Relaxed surfaces of Tl4WO5 (I4)

Miller indices refer to the conventional cell with roughly a = 9.5 Å, c = 4.0 Å. A slab's termination, or an adsorbate's site, needn't be the most stable one. Unless it was free, the lattice is the bulk crystal's, which may come from another functional.

A (110) slab (20 O, 16 Tl and 4 W atoms), relaxed in r2SCAN:
40
Lattice="2.0134 6.7276 0 -8.0537 0 0 0 0 26.7645" pbc="T T F"
Tl -4.085 6.465 7.038
Tl -0.151 5.426 7.332
O -0.161 0.054 8.149
O -3.562 0.44 8.074
Tl -2.157 2.448 8.274
Tl -5.88 3.058 8.508
O -3.832 6.538 9.602
O -1.373 5.122 9.693
W -4.075 0.13 9.896
O 0.547 1.981 9.909
W -0.056 0.207 10.025
O -4.156 2.057 9.989
O -6.07 4.985 10.138
O -1.815 0.548 10.265
Tl -0.003 4.04 11.313
Tl -3.967 4.237 11.279
O -4.062 0.033 11.769
O -7.627 0.191 11.883
Tl -5.859 1.563 12.642
Tl -2.118 1.307 12.841
Tl -5.972 5.359 13.914
Tl -2.071 5.077 14.205
O -5.558 0.109 14.969
O -0.032 6.414 14.962
Tl 0.266 2.775 15.487
Tl -4.232 2.415 15.627
O -5.824 6.131 16.482
O -3.314 4.753 16.59
O -1.498 1.704 16.703
W -4.069 6.469 16.752
W 0.013 6.614 16.838
O -0.061 4.695 17.038
O -6.218 1.632 17.06
O -3.764 0.22 17.166
Tl -1.962 3.696 18.237
O -4.073 6.257 18.642
O 0.638 6.624 18.647
Tl -6.172 4.463 18.741
Tl -7.601 1.322 19.373
Tl -3.965 0.304 19.683

A (110) slab with H2O added as an adsorbate (2 H, 21 O, 16 Tl and 4 W atoms), relaxed in r2SCAN with the first 14 atoms held:
43
Lattice="2.0134 6.7276 0 -8.0537 0 0 0 0 26.7645" pbc="T T F"
Tl -3.985 5.916 6.013
Tl -0.072 5.351 6.272
O -3.648 0.336 6.839
O 0.046 0.168 6.928
Tl -2.262 2.364 6.981
Tl -5.952 2.782 7.229
O -1.384 5.059 8.495
O -3.804 6.472 8.551
W -4.04 0.083 8.741
W -0.029 0.173 8.795
O -4.097 2.007 8.755
O -6.081 4.965 8.792
O -1.798 0.514 8.924
O -7.429 1.936 8.876
Tl 0.06 4.099 10.137
Tl -4.046 4.171 10.077
O -3.91 0.019 10.592
O -7.75 0.051 10.715
Tl -5.96 1.496 11.416
Tl -1.983 1.397 11.528
Tl -5.992 5.296 12.783
Tl -1.997 5.139 12.97
O -5.582 0.1 13.678
O 0.058 6.611 13.744
Tl -4.147 2.405 14.291
Tl 0.165 2.649 14.255
O -3.371 4.773 15.34
O -5.803 6.203 15.272
W -4.044 6.52 15.503
W 0.026 6.599 15.621
O -6.064 1.698 15.746
O -0.047 4.697 15.662
O -1.386 1.665 15.775
O -3.748 0.198 15.899
Tl -2.002 3.997 17.108
Tl -6.028 4.368 17.381
O -4.035 6.358 17.393
O 0.627 6.402 17.464
Tl 0.132 1.393 18.016
Tl -4.379 1.172 18.263
H -0.229 6.111 18.81
O -0.83 6.111 19.609
H -1.1 5.198 19.742

A (110) slab (20 O, 16 Tl and 4 W atoms), relaxed in r2SCAN with the first 14 atoms held:
40
Lattice="2.0134 6.7276 0 -8.0537 0 0 0 0 26.7645" pbc="T T F"
Tl -3.985 5.916 6.013
Tl -0.072 5.351 6.272
O -3.648 0.336 6.839
O 0.046 0.168 6.928
Tl -2.262 2.364 6.981
Tl -5.952 2.782 7.229
O -1.384 5.059 8.495
O -3.804 6.472 8.551
W -4.04 0.083 8.741
W -0.029 0.173 8.795
O -4.097 2.007 8.755
O -6.081 4.965 8.792
O -1.798 0.514 8.924
O -7.429 1.936 8.876
Tl 0.061 4.1 10.134
Tl -4.047 4.174 10.08
O -3.91 0.018 10.593
O -7.75 0.05 10.712
Tl -5.962 1.5 11.41
Tl -1.983 1.4 11.537
Tl -6.006 5.299 12.784
Tl -1.981 5.157 12.964
O -5.616 0.097 13.677
O 0.068 6.61 13.714
Tl -4.137 2.437 14.29
Tl 0.18 2.651 14.263
O -5.818 6.244 15.276
O -3.401 4.765 15.364
W -4.05 6.512 15.492
O -0.023 4.696 15.629
W 0.028 6.61 15.608
O -1.433 1.69 15.745
O -6 1.697 15.79
O -3.767 0.164 15.853
Tl -1.95 4.083 17.151
Tl -6.102 4.42 17.441
O -4.059 6.359 17.401
O 0.568 6.421 17.437
Tl 0.084 1.371 18.019
Tl -4.383 1.2 18.075
